Relaxed crystal structures

Ni4Pt5 (C2/m), relaxed in r2SCAN:
{"group": "C2/m", "cell": {"a": 8.441, "b": 3.76, "c": 8.034, "beta": 108.33}, "sites": [["Ni", "4i", 0.3346, 0, 0.1117], ["Ni", "4i", 0.3363, 0, 0.4435], ["Pt", "2a", 0, 0, 0], ["Pt", "4i", 0.0083, 0, 0.3397], ["Pt", "4i", 0.3227, 0, 0.7762]]}

Ni6OsPt8Zn (I4/mmm), relaxed in r2SCAN:
{"group": "I4/mmm", "cell": {"a": 7.677, "c": 7.305}, "sites": [["Os", "2a", 0, 0, 0], ["Zn", "2b", 0, 0, 0.5], ["Ni", "4c", 0, 0.5, 0], ["Ni", "8h", 0.2454, 0.2454, 0], ["Pt", "16n", 0, 0.2521, 0.2504]]}

Ni5Pt10CuZn3Al (Pm), relaxed in r2SCAN:
{"group": "Pm", "cell": {"a": 8.755, "b": 3.533, "c": 8.753, "beta": 90}, "sites": [["Al", "1a", 0.0004, 0, 0.0016], ["Ni", "1a", 0.4979, 0, 0.4994], ["Ni", "1a", 0.2992, 0, 0.1023], ["Ni", "1a", 0.9012, 0, 0.3012], ["Ni", "1a", 0.6998, 0, 0.9], ["Ni", "1a", 0.1009, 0, 0.6984], ["Cu", "1a", 0.1998, 0, 0.402], ["Zn", "1a", 0.5964, 0, 0.201], ["Zn", "1a", 0.8008, 0, 0.5976], ["Zn", "1a", 0.4014, 0, 0.7986], ["Pt", "1b", 0.0991, 0.5, 0.2007], ["Pt", "1b", 0.8007, 0.5, 0.0994], ["Pt", "1b", 0.9016, 0.5, 0.8019], ["Pt", "1b", 0.1987, 0.5, 0.9015], ["Pt", "1b", 0.3965, 0.5, 0.3012], ["Pt", "1b", 0.6993, 0.5, 0.3985], ["Pt", "1b", 0.602, 0.5, 0.6994], ["Pt", "1b", 0.2996, 0.5, 0.6002], ["Pt", "1b", 0.0015, 0.5, 0.4998], ["Pt", "1b", 0.4995, 0.5, -0.0003]]}
